SbAs3Se8 (Cm)

This crystal was built from AsSe2 (C2/m; itself a constructed crystal) by replacing 25% of the As by Sb in an ordered pattern.

Method
We optimised the atoms and lattice with plane-wave r2SCAN+D3(BJ) in VASP, keeping the symmetry. We then ran the hybrid HSE06+D3(BJ) (VASP) on the result. For comparison we relaxed it with rev-vdW-DF2 (VASP).

Computing times, on virtual CPUs of a shared Intel Xeon server
Method | k-points | One run
r2SCAN+D3(BJ) (VASP) | 6×6×6 | 3.4 min on 16 CPUs
rev-vdW-DF2 (VASP) | 6×6×6 | 2.8 min on 12 CPUs
r2SCAN (VASP) | 6×6×6 | 5 min on 6 CPUs
TASK (VASP) | 6×6×6 | 4.1 min on 8 CPUs
HSE06+D3(BJ) (VASP) | 4×4×4 | 32 min on 16 CPUs
One run is the wall time to compute the 12-atom cell from scratch, at fixed geometry with those k-points, plus any analysis of its bands, orbitals and charges, which differs between methods.

Spin-orbit coupling is left out of the properties listed below, though the crystal holds Sb.

Structure
data_SbAs3Se8
_symmetry_space_group_name_H-M 'Cm'
_symmetry_Int_Tables_number 8
_cell_length_a 15.822
_cell_length_b 3.899
_cell_length_c 12.037
_cell_angle_alpha 90
_cell_angle_beta 124.53
_cell_angle_gamma 90
loop_
_atom_site_label
_atom_site_fract_x
_atom_site_fract_y
_atom_site_fract_z
Sb1 0.8815 0 0.5779
As1 0.1305 0 0.4376
As2 0.8156 0 0.9382
As3 0.1837 0 0.0582
Se1 0.8292 0 0.1465
Se2 0.1693 0 0.8496
Se3 0.7022 0 0.3515
Se4 0.2915 0 0.6546
Se5 0.5901 0 0.558
Se6 0.4095 0 0.4309
Se7 0.5336 0 0.9341
Se8 0.4633 0 0.0629

Properties
Method | Band gap (eV) | Formation energy (eV/atom) | Volume per atom (Å³) | Harmonic-mean electron mass (m_e)
r2SCAN+D3(BJ) | 0.64 | −0.108 | 25.49 | 0.321
HSE06+D3(BJ) | 1.00 | n/a | n/a | n/a
rev-vdW-DF2 | 0.30 | −0.105 | 25.23 | n/a

In r2SCAN+D3(BJ) the gap is indirect; the valence edge is mainly Se p; the conduction edge is mainly As p and Se p.

Stability
At 0 K, the machine-learned potential PET-MAD-S 1.6+D3(BJ) finds it unstable, with imaginary vibration at the zone centre (down to 74i cm⁻¹). Its r2SCAN+D3(BJ) energy of mixing from AsSe2 and SbSe2 in the C2/m structure is +7 meV/atom.